Relaxed structures from a DFT study of a free-standing (001) film of 2 cation layers cut from polar orthorhombic (Pca21) Hf0.5Zr0.5O2; polar axis c, Hf and Zr in alternate planes, with 2 H2O taken up on each face per 26 Å² cell

They can include metastable forms, forms that only their symmetry keeps from distorting, and reference structures, such as a clean host or a free molecule. Many lattices were held, and may come from another functional. Learned potentials proposed many of the starting structures, and made any amorphous part.

A film (8 H, 2 Hf, 12 O and 2 Zr atoms), relaxed in r2SCAN+rVV10:
24
Lattice="5.0381 0 0 -0.0016 5.2489 0 0 0 20.8" pbc="T T F"
H 2.475 1.135 6.984
H 4.965 1.136 7.284
H 1.346 2.856 7.744
O 2.917 0.853 7.789
H 3.983 4.764 7.827
O 2.083 3.474 7.926
O 0.357 1.466 8.081
O 4.665 4.13 8.128
Zr 3.657 2.487 9.099
Hf 1.364 5.063 9.109
O 2.334 1.26 10.295
O 2.742 3.93 10.361
O 4.788 1.916 10.641
O 0.273 4.555 10.677
Hf 3.755 0.261 11.692
Zr 1.259 2.894 11.721
O 2.849 1.96 12.741
O 2.196 4.604 12.785
O 4.678 3.752 12.947
H 1.514 0.041 12.997
O 0.312 1.113 12.951
H 3.524 2.657 12.957
H 0.036 1.445 13.809
H 4.908 4.09 13.816

A film (8 H, 2 Hf, 12 O and 2 Zr atoms), relaxed in r2SCAN+rVV10:
24
Lattice="5.0381 0 0 -0.0016 5.2489 0 0 0 21" pbc="T T F"
H 2.44 1.131 7.001
H 2.562 3.778 6.99
O 2.848 4.112 7.843
O 2.167 1.464 7.859
H 0.954 2.601 7.959
H 4.087 5.225 7.961
O 4.723 0.675 8.237
O 0.329 3.311 8.231
Zr 3.68 2.397 9.147
Hf 1.355 5.014 9.142
O 2.625 0.867 10.289
O 2.384 3.499 10.267
O 4.903 1.929 10.734
O 0.107 4.561 10.713
Hf 3.875 0.413 11.858
Zr 1.161 3.031 11.855
O 2.849 2.116 12.769
O 2.204 4.751 12.768
H 1.57 0.201 13.04
H 3.474 2.826 13.04
O 4.686 3.963 13.141
O 0.331 1.315 13.155
H 0.046 1.646 14.01
H 4.956 4.294 14

A film (8 H, 2 Hf, 12 O and 2 Zr atoms), relaxed in r2SCAN+rVV10:
24
Lattice="5.0381 0 0 -0.0016 5.2489 0 0 0 21" pbc="T T F"
H 4.99 1.603 6.993
H 0.075 4.25 7.004
O 4.706 1.27 7.847
O 0.348 3.918 7.862
H 3.468 0.157 7.961
H 1.562 2.782 7.958
O 2.187 2.072 8.228
O 2.831 4.707 8.234
Hf 1.163 0.37 9.143
Zr 3.873 2.986 9.148
O 0.131 1.884 10.269
O 4.933 4.515 10.291
O 2.414 0.832 10.709
O 2.65 3.463 10.732
Zr 1.355 2.363 11.852
Hf 3.682 4.98 11.856
O 0.314 0.642 12.768
O 4.707 3.277 12.77
H 4.081 2.567 13.041
H 0.948 5.192 13.04
O 2.87 1.431 13.137
O 2.188 4.079 13.153
H 2.6 1.101 13.996
H 2.473 3.748 14.007
